Relaxed surfaces of BaBiNbPdO6 (R3)

Miller indices refer to the conventional cell with roughly a = 5.9 Å, c = 14.7 Å. A slab's termination, or an adsorbate's site, needn't be the most stable one. Unless it was free, the lattice is the bulk crystal's, which may come from another functional.

A (0001) slab (6 Ba, 6 Bi, 6 Nb, 36 O and 6 Pd atoms, net moment 2 μB), relaxed in r2SCAN with the first 20 atoms held:
60
Lattice="5.7662 0 0 0.0013 9.9821 0 0 0 29.6241" pbc="T T F"
Pd 0.001 3.327 12.899
Pd 2.884 8.318 12.899
O 5.332 1.567 14.125
O 1.739 3.831 14.129
O 4.451 4.582 14.12
O 2.449 6.558 14.125
O 4.623 8.822 14.129
O 1.568 9.573 14.12
Bi 2.883 1.667 14.75
Bi 0.001 6.658 14.75
Nb -0.001 0.002 15.206
Nb 2.883 4.993 15.206
O 4.179 0.646 16.321
O 1.355 1.05 16.319
O 3.119 3.292 16.319
O 1.297 5.637 16.321
O 4.239 6.041 16.319
O 0.237 8.284 16.319
Ba 0.001 3.328 16.725
Ba 2.885 8.319 16.725
O 2.411 0.334 8.215
O 3.789 2.863 8.423
Pd 0.695 9.253 8.59
Pd 2.747 4.461 8.785
O 5.238 0.972 9.208
O 5.181 7.794 9.228
Bi 0.016 3.139 9.357
Nb 3.247 1.219 9.547
O 4.513 5.1 9.54
O 1.544 5.917 9.467
Bi 3.052 7.882 9.698
O 1.954 2.182 10.509
Nb 0.066 6.45 10.587
O 3.331 9.728 10.898
O 4.816 2.622 11.204
O 4.007 7.022 11.454
O 1.159 7.673 11.532
Ba 0.207 0.18 11.713
Ba 2.988 4.566 11.833
O 0.298 4.958 11.81
Pd 5.755 6.562 17.823
Pd 2.882 1.606 17.884
O 4.479 7.605 18.956
O 2.561 9.74 18.985
O 1.514 2.768 19.087
O 5.263 4.752 19.052
O 1.555 7.052 19.06
O 4.56 1.921 19.201
Bi 5.703 0.013 19.746
Bi 2.932 4.872 19.819
Nb 2.826 8.227 20.167
Nb 0.041 3.243 20.275
O 4.235 9.212 21.148
O 3.148 6.543 21.18
O 0.287 1.539 21.279
O 4.158 3.789 21.257
O 1.261 4.3 21.295
O 1.42 8.831 21.265
Ba 5.753 6.623 21.408
Ba 2.906 1.521 21.493

A (10-14) slab (8 Ba, 8 Bi, 8 Nb, 48 O and 8 Pd atoms, net moment 2 μB), relaxed in r2SCAN with the first 32 atoms held:
80
Lattice="10.1238 0 0 3.5638 9.4801 0 0 0 27.7915" pbc="T T F"
O 3.227 1.954 12.245
O 10.071 6.694 12.245
Nb 4.759 3.301 12.372
O 6.079 4.736 12.442
Nb 11.603 8.041 12.372
O 12.923 9.476 12.442
Pd 1.244 0.865 12.526
Pd 8.087 5.605 12.526
Ba 11.4 4.394 12.588
Ba 8.12 9.134 12.588
Bi 7.717 1.846 13.006
Bi 4.437 6.586 13.006
O 3.734 4.521 13.652
O 10.577 9.261 13.652
O 8.804 3.983 13.81
O 5.524 8.723 13.81
O 5.673 2.287 13.896
O 12.517 7.027 13.896
O 10.841 2.089 14.263
O 7.561 6.829 14.263
O 8.149 1.858 15.243
O 4.869 6.598 15.243
Nb 9.68 3.205 15.37
O 11.001 4.64 15.44
Nb 6.4 7.945 15.37
O 7.721 9.38 15.44
Pd 6.165 0.769 15.524
Pd 2.885 5.509 15.524
Ba 6.197 4.298 15.586
Ba 13.041 9.038 15.586
Bi 2.515 1.75 16.004
Bi 9.359 6.49 16.004
O 9.854 4.468 8.483
O 8.406 7.409 8.479
O 11.921 6.679 8.592
O 10.718 1.722 8.651
O 5.515 7.233 8.742
O 7.897 2.123 9.114
Ba 13.372 8.794 9.262
Pd 6.175 1.171 9.529
Nb 9.529 2.98 9.531
Nb 6.949 8.051 9.526
Bi 10.023 6.446 9.575
Ba 6.425 4.615 9.685
O 4.398 0.339 9.794
Pd 2.834 5.517 9.764
Bi 2.532 1.885 9.909
O 5.574 9.383 10.495
O 11.018 8.627 10.689
O 3.986 4.181 10.784
O 8.741 4.165 10.9
O 10.848 2.493 11.036
O 7.272 7.032 11.018
O 5.942 2.224 11.198
O 2.781 6.707 11.338
O 8.689 4.447 16.545
O 3.534 4.036 16.68
O 5.432 9.25 16.694
O 10.633 8.581 16.767
O 7.139 7.003 16.934
O 10.493 2.081 16.959
O 5.968 2.503 17.535
Pd 0.482 0.263 18.13
O 3.178 1.81 18.085
O 9.432 6.541 18.189
Nb 4.22 3.38 18.528
Pd 7.4 5.69 18.458
O 5.355 5.204 18.589
Nb 10.982 8.274 18.628
Ba 10.579 4.293 18.754
O 8.717 0.144 18.86
Ba 7.258 8.883 18.874
O 12.101 6.784 19.12
O 4.673 8.231 19.209
Bi 7.069 2.27 19.373
O 2.949 4.304 19.521
O 7.963 4.174 19.601
O 9.721 9.005 19.69
Bi 3.966 6.373 19.884
O 5.102 2.677 20.063

A (2-1-13) slab (6 Ba, 6 Bi, 6 Nb, 36 O and 6 Pd atoms, net moment 2 μB), relaxed in r2SCAN with the first 26 atoms held:
60
Lattice="6.0054 0 0 2.7647 9.5916 0 0 0 30.7327" pbc="T T F"
Nb 2.567 7.915 12.277
O 7.03 6.73 12.44
Bi 6.349 1.629 12.505
O 2.556 2.053 12.843
O 3.853 6.453 12.895
Pd 5.731 5.273 13.43
Ba 5.677 8.751 14.016
O 2.529 8.354 14.178
O 1.445 4.253 14.322
O 4.079 4.054 14.423
Nb 2.568 2.72 14.774
O 1.027 1.535 14.938
Bi 3.11 6.026 15.003
O 5.323 6.45 15.34
O 3.855 1.258 15.393
Pd 5.732 0.078 15.928
Ba 5.678 3.556 16.514
O 2.53 3.159 16.675
O 4.211 8.649 16.819
O 6.845 8.451 16.92
Nb 5.335 7.117 17.272
O 3.793 5.932 17.435
Bi 3.111 0.831 17.5
O 5.324 1.255 17.838
O 6.621 5.654 17.89
Pd 2.493 4.475 18.425
O 7.036 7.294 8.729
Ba 5.665 0.167 8.913
O 5.012 2.598 8.885
O 1.429 4.482 8.96
Pd 2.545 6.194 9.214
O 5.65 9.538 9.366
O 4.444 5.356 9.524
Nb 5.778 4.017 9.652
Bi 5.639 7.607 10.265
O 3.237 7.696 10.36
O 1.206 1.918 10.571
Pd 2.95 1.011 11.028
Ba 2.774 4.296 11.53
O 5.809 3.99 11.602
O 7.357 9.409 11.674
O 3.977 9.279 12.284
Ba 2.424 7.875 18.854
O 4.389 3.653 19.201
O 5.213 7.568 19.195
O 6.936 3.283 19.499
Nb 5.43 1.85 19.829
O 3.697 1.216 19.883
Bi 5.717 5.127 19.876
O 0.503 0.185 20.454
O 2.764 5.742 20.536
Pd 5.115 8.759 20.857
O 6.783 7.775 21.426
O 5.421 2.379 21.636
Ba 2.614 2.911 21.637
Nb 1.99 6.499 22.075
O 2.214 0.401 22.489
Bi 0.182 0.135 22.672
O 7.441 5.024 22.925
O 3.187 7.596 23.017

A (01-15) slab (4 Ba, 4 Bi, 4 Nb, 24 O and 4 Pd atoms, net moment 2 μB), relaxed in r2SCAN with the first 16 atoms held:
40
Lattice="5.7662 0 0 2.8839 9.7048 0 0 0 25.8689" pbc="T T F"
Pd 5.766 0.415 11.083
O 4.45 2.119 11.484
O 6.003 6.425 11.463
Ba 2.884 6.665 11.792
O 1.739 1.481 11.879
Nb 2.883 3.031 12.204
O 4.238 4.503 12.617
O 1.296 4.158 12.827
O 8.215 9.243 13.042
Bi 5.767 9.65 13.525
Pd 5.767 5.842 13.654
O 3.119 2.147 14.033
O 4.451 7.546 14.055
Ba 5.767 2.387 14.363
O 7.505 6.908 14.449
Nb 2.883 8.458 14.774
Bi 3.467 8.526 8.324
O 5.61 8.911 8.274
O 4.673 6.602 8.806
Ba 3.19 1.527 9.147
O 7.601 6.896 9.111
O 5.979 0.934 9.183
Pd 3.607 4.984 9.377
Nb 6.067 7.635 9.742
O 2.422 3.653 10.374
O 3.975 8.57 10.438
O 6.979 9.121 10.613
Bi 5.711 4.235 10.924
O 1.406 0.228 15.27
O 7.021 9.626 15.437
O 5.55 4.765 15.518
Pd 2.836 1.454 16.345
Bi 2.854 5.363 16.475
O 3.118 7.579 16.557
O 4.365 2.654 16.941
O 1.437 2.833 16.856
Ba 5.752 7.64 16.95
Nb 5.691 4.009 17.205
O 7.002 5.464 17.791
O 4.385 5.285 17.948
